Relaxed point defects in Ca2Pt2Al (Fdd2)

Each is one defect in a periodic cell, named by the atoms that it adds and removes. Nearby atoms may have rearranged, and its site needn't be the most stable one. Unless it was free, the lattice is the bulk crystal's, which may come from another functional.

One Ca vacancy (Al12Ca23Pt24), relaxed in r2SCAN:
59
Lattice="9.946 0 0 0 7.6411 8.5246 0 0 17.0493" pbc="T T T"
Ca 3.172 0.87 1.346
Al 9.915 0.001 1.597
Pt 0.817 1.913 2.943
Ca 8.254 0.745 4.314
Pt 3.353 1.841 4.28
Pt 5.837 1.95 5.705
Ca 0.789 3.073 5.713
Ca 4.176 4.569 5.703
Al 7.452 3.838 5.842
Ca 3.292 0.758 7.123
Pt 8.302 1.89 7.132
Pt 6.625 5.804 7.119
Al 9.922 0.039 7.267
Pt 0.861 1.975 8.546
Pt 4.107 5.712 8.537
Ca 5.782 3.094 8.554
Ca 9.14 4.604 8.564
Al 2.491 3.839 8.7
Pt 3.357 1.869 9.945
Ca 8.254 0.746 9.961
Pt 1.62 5.807 9.952
Ca 6.628 6.924 9.983
Pt 5.839 1.953 11.37
Ca 0.81 3.074 11.4
Ca 4.164 4.589 11.391
Pt 9.077 5.686 11.417
Al 7.462 3.818 11.549
Ca 3.305 0.724 12.77
Pt 8.328 1.853 12.801
Pt 6.602 5.772 12.819
Ca 1.668 6.892 12.81
Al 4.967 7.624 12.96
Pt 0.938 1.906 14.146
Ca 5.776 3.062 14.229
Pt 4.098 5.674 14.237
Ca 9.192 4.476 14.334
Al 2.445 3.835 14.422
Pt 3.388 1.828 15.523
Pt 1.603 5.849 15.619
Ca 8.383 0.84 15.7
Ca 6.646 6.856 15.665
Al 5.003 0.004 15.784
Pt 5.846 1.96 17.058
Ca 4.059 4.489 17.087
Pt 9.059 5.737 17.054
Al 7.475 3.811 17.217
Pt 6.579 5.747 18.487
Ca 1.674 6.9 18.47
Pt 8.286 1.86 18.563
Al 4.967 7.625 18.634
Ca 9.209 4.513 19.816
Ca 5.786 3.052 19.918
Pt 4.091 5.653 19.873
Al 2.481 3.777 20.086
Pt 1.611 5.749 21.298
Ca 6.686 6.884 21.33
Al 0.006 7.628 21.436
Pt 9.088 5.69 22.737
Ca 1.689 6.87 24.145
